Relaxed surfaces of Tl2Tc3ReO16 (P-1)

Miller indices refer to the conventional cell with roughly a = 7.4 Å, b = 8.6 Å, c = 12.1 Å, alpha = 73.6°, beta = 81.0°, gamma = 76.4°. A slab's termination, or an adsorbate's site, needn't be the most stable one. Unless it was free, the lattice is the bulk crystal's, which may come from another functional.

A (100) slab (96 O, 6 Re, 18 Tc and 12 Tl atoms), relaxed in r2SCAN+rVV10 with the first 54 atoms held:
132
Lattice="8.6183 0 0 3.4633 11.5527 0 0 0 36.2504" pbc="T T F"
O 9.047 4.275 14.052
O 6.185 7.201 14.197
O 4.455 0.927 14.444
O 5.775 10.3 14.431
O 5.916 3.877 14.506
O 0.791 1.236 14.635
O 2.934 3.416 14.648
O 11.411 9.839 14.574
O 2.524 6.515 14.882
O 8.28 9.441 15.027
Tc 6.807 9.914 15.702
Tc 5.79 4.058 16.179
Re 0.51 1.028 16.303
Tc 2.165 6.655 16.523
O 7.462 1.297 16.637
O 5.024 5.581 16.558
O 6.189 8.602 16.649
O 9.234 7.327 16.687
O 4.324 10.958 16.746
O 7.358 4.082 16.818
O 7.168 11.252 16.791
O 4.863 2.757 16.851
O 1.581 2.114 17.231
O 2.193 5.113 17.243
Tl 10.101 10.199 17.223
O 3.298 7.79 17.329
Tl 3.497 1.442 18.125
Tl 5.229 7.218 18.125
O 7.159 6.647 18.921
O 5.413 0.77 19.019
Tl 8.975 4.238 19.027
O 8.265 9.324 19.007
O 2.131 0.127 19.399
O 11.718 10.355 19.432
O 3.289 3.185 19.46
O 6.133 3.479 19.505
O 8.15 1.587 19.613
O 4.268 5.835 19.602
O 9.842 7.11 19.563
Tc 8.293 7.782 19.728
O 5.433 8.855 19.693
Re 6.484 1.856 19.947
Tc 4.667 10.379 20.072
Tc 3.651 4.523 20.548
O 2.178 4.996 21.223
O 7.933 7.922 21.368
O 6.203 1.648 21.615
O 7.523 11.021 21.602
O 7.665 4.598 21.677
O 4.541 10.56 21.745
O 2.539 1.957 21.806
O 4.683 4.137 21.819
O 4.272 7.236 22.053
O 10.028 10.162 22.199
O 4.153 9.558 7.178
O 4.049 3.174 7.33
O 7.633 0.598 7.434
O 9.471 5.676 7.743
O 6.597 8.7 7.934
Tc 5.096 9.201 8.513
Tc 4.018 3.314 8.993
Re 7.375 0.288 9.079
O 3.33 4.871 9.408
Tc 9.089 5.849 9.366
O 4.428 7.885 9.435
O 11.203 10.188 9.41
O 5.705 0.496 9.452
O 7.519 6.482 9.499
O 5.441 10.623 9.505
O 3.03 2.037 9.644
O 5.613 3.256 9.573
O 8.435 1.34 10.067
O 9.148 4.325 10.131
Tl 8.399 9.42 10.091
O 10.179 7.043 10.162
Tl 1.741 0.716 10.963
Tl 3.497 6.503 10.954
O 3.662 0.032 11.849
Tl 7.218 3.493 11.813
O 5.426 5.922 11.751
O 6.527 8.596 11.823
O 9.987 9.604 12.249
O 3.859 10.926 12.214
O 1.544 2.455 12.299
O 4.389 2.742 12.316
O 6.4 0.844 12.446
O 2.529 5.111 12.434
O 8.105 6.391 12.406
O 3.705 8.116 12.544
Tc 6.554 7.057 12.559
Re 4.734 1.122 12.774
Tc 2.931 9.638 12.905
Tc 1.902 3.801 13.377
Tc 8.555 10.636 22.873
Tc 7.526 4.799 23.346
Re 2.26 1.763 23.477
O 6.752 6.321 23.707
Tc 3.903 7.38 23.691
O 9.213 2.04 23.805
O 10.971 8.046 23.845
O 7.929 9.326 23.816
O 2.605 0.142 23.935
O 5.451 0.429 23.952
O 6.599 3.51 24.037
O 9.088 4.833 24.002
O 3.332 2.852 24.402
O 3.931 5.841 24.428
Tl 11.857 10.944 24.438
O 5.031 8.515 24.5
Tl 5.253 2.168 25.287
Tl 6.96 7.934 25.296
O 8.896 7.394 26.089
O 9.927 10.111 26.12
O 7.177 1.545 26.183
Tl 2.058 5.017 26.159
O 3.964 0.847 26.607
O 5.017 3.814 26.745
O 4.844 11.181 26.678
O 1.289 2.388 26.798
O 7.873 4.249 26.84
O 6.029 6.552 26.816
O 2.938 7.955 26.751
O 7.127 9.566 26.842
Tc 9.987 8.588 26.885
Re 8.237 2.596 27.171
Tc 6.439 11.123 27.258
Tc 5.361 5.236 27.738
O 3.86 5.737 28.317
O 9.604 8.76 28.508
O 7.979 2.286 28.816
O 6.408 11.263 28.921
O 6.304 4.879 29.072
